Relaxed crystal structures

YNiP (P63/mmc), relaxed in r2SCAN:
{"group": "P6_3/mmc", "cell": {"a": 3.862, "c": 7.812}, "sites": [["Y", "2a", 0, 0, 0], ["Ni", "2c", "1/3", "2/3", 0.25], ["P", "2d", "1/3", "2/3", 0.75]]}

LuNiP (P-6m2), relaxed in r2SCAN:
{"group": "P-6m2", "cell": {"a": 3.815, "c": 3.796}, "sites": [["Lu", "1a", 0, 0, 0], ["Ni", "1d", "1/3", "2/3", 0.5], ["P", "1f", "2/3", "1/3", 0.5]]}

YNiP (P-6m2), relaxed in r2SCAN:
{"group": "P-6m2", "cell": {"a": 3.863, "c": 3.923}, "sites": [["Y", "1a", 0, 0, 0], ["Ni", "1d", "1/3", "2/3", 0.5], ["P", "1f", "2/3", "1/3", 0.5]]}

LuNiP (P-6m2), relaxed in PBE:
{"group": "P-6m2", "cell": {"a": 3.848, "c": 3.8}, "sites": [["Lu", "1a", 0, 0, 0], ["Ni", "1d", "1/3", "2/3", 0.5], ["P", "1f", "2/3", "1/3", 0.5]]}

ScNiP (P-6m2), relaxed in r2SCAN:
{"group": "P-6m2", "cell": {"a": 3.758, "c": 3.63}, "sites": [["Sc", "1a", 0, 0, 0], ["Ni", "1d", "1/3", "2/3", 0.5], ["P", "1f", "2/3", "1/3", 0.5]]}

LuCoP (P-6m2), relaxed in PBE:
{"group": "P-6m2", "cell": {"a": 3.81, "c": 3.857}, "sites": [["Lu", "1a", 0, 0, 0], ["Co", "1d", "1/3", "2/3", 0.5], ["P", "1f", "2/3", "1/3", 0.5]]}

ThCoP (P-6m2), relaxed in r2SCAN:
{"group": "P-6m2", "cell": {"a": 3.995, "c": 3.919}, "sites": [["Th", "1a", 0, 0, 0], ["Co", "1d", "1/3", "2/3", 0.5], ["P", "1f", "2/3", "1/3", 0.5]]}

LuNiP (I41md), relaxed in r2SCAN:
{"group": "I4_1md", "cell": {"a": 3.798, "c": 13.24}, "sites": [["Lu", "4a", 0, 0, 0], ["Ni", "4a", 0, 0, 0.5844], ["P", "4a", 0, 0, 0.4171]]}

YNiP (I41md), relaxed in r2SCAN:
{"group": "I4_1md", "cell": {"a": 3.882, "c": 13.393}, "sites": [["Y", "4a", 0, 0, 0], ["Ni", "4a", 0, 0, 0.5853], ["P", "4a", 0, 0, 0.4172]]}
